Computed properties of HfCr2N (Cmmm)

This crystal was built from HfTi2N (Cmmm; itself a constructed crystal) by replacing Ti by Cr.

r2SCAN: meta-GGA DFT (VASP), gave the structure
PBEsol: plane-wave DFT (VASP), relaxed for itself
PBEsol+SOC: plane-wave DFT (VASP), at the r2SCAN geometry
RPA@r2SCAN: random-phase approximation (VASP), at the r2SCAN geometry

Computing times, on virtual CPUs of a shared Intel Xeon server
Method | k-points | One run
r2SCAN (VASP) | 9×9×12 | not given
r2SCAN (GPAW) | 9×9×12 | 3.1 min on 8 CPUs
PBEsol (VASP) | 9×9×12 | not given
PBEsol+SOC (VASP) | 9×9×12 | not given
r2SCAN+rVV10 (VASP) | 9×9×12 | not given
mBEEF (VASP) | 9×9×12 | not given
RPA@r2SCAN (VASP) | n/a | not given
PBEsol+DMFT (w2dynamics) | 16×12×12 | not given
One run is the wall time to compute the 4-atom cell from scratch, at fixed geometry with those k-points, plus any analysis of its bands, orbitals and charges, which differs between methods. The RPA's time for a cell covers about twenty starts of its program, on the primitive cell and several k-meshes, which count as one run. DMFT's k-points and times are for primitive cells, which can have fewer atoms, and one run covers its bands and all the iterations of its loop.

The properties listed below are for a state with no moment on Cr. The RPA's numerical error is about 5 meV per atom in a crystal with a clear gap and 15 in one without, or at times three times that, so it doesn't resolve smaller differences. Its formation energies count from magnetic elements whose own energies can be 0.1 to 0.2 eV per atom off. The Fermi velocity is from interpolated bands, which at times puts it 10 to 20% too low. The density of states is a broadened average over interpolated bands, and can be 20% or more from the value at the Fermi level itself.

The crystal is orthorhombic (Cmmm). Its primitive cell in extended XYZ format, in Å:
4
Lattice="2.1802 -3.767 0 2.1802 3.767 0 0 0 2.9794" pbc="T T T"
N 2.18 0 0
Cr 2.18 -1.298 1.49
Cr 2.18 1.298 1.49
Hf 0 0 0

Property | r2SCAN | PBEsol | PBEsol+SOC | RPA@r2SCAN
Formation energy (eV/atom) | −0.382 | −0.574 | n/a | −0.491
Volume per atom (Å³) | 12.23 | 12.02 | n/a | n/a
Density of states at E_F (states/eV per atom) | 0.82 | 0.99 | 0.96 | n/a
Mean Fermi velocity (10⁵ m/s) | 2.4 | 2.2 | n/a | n/a

It has no band gap in r2SCAN, and the states at the Fermi level are mainly Cr d. Dynamical mean-field theory (PBEsol+DMFT in w2dynamics; U = 5.7 eV and J = 0.7 eV on Cr d; a static U of 6 eV on N p) describes the paramagnet at 600 K. Such results depend on U and J, and some true Mott insulators stay metals. The paramagnet is a Fermi liquid. It has a mass enhancement of 1.5 and no large unscreened d moment.

At 0 K, PBEsol finds it unstable against strain.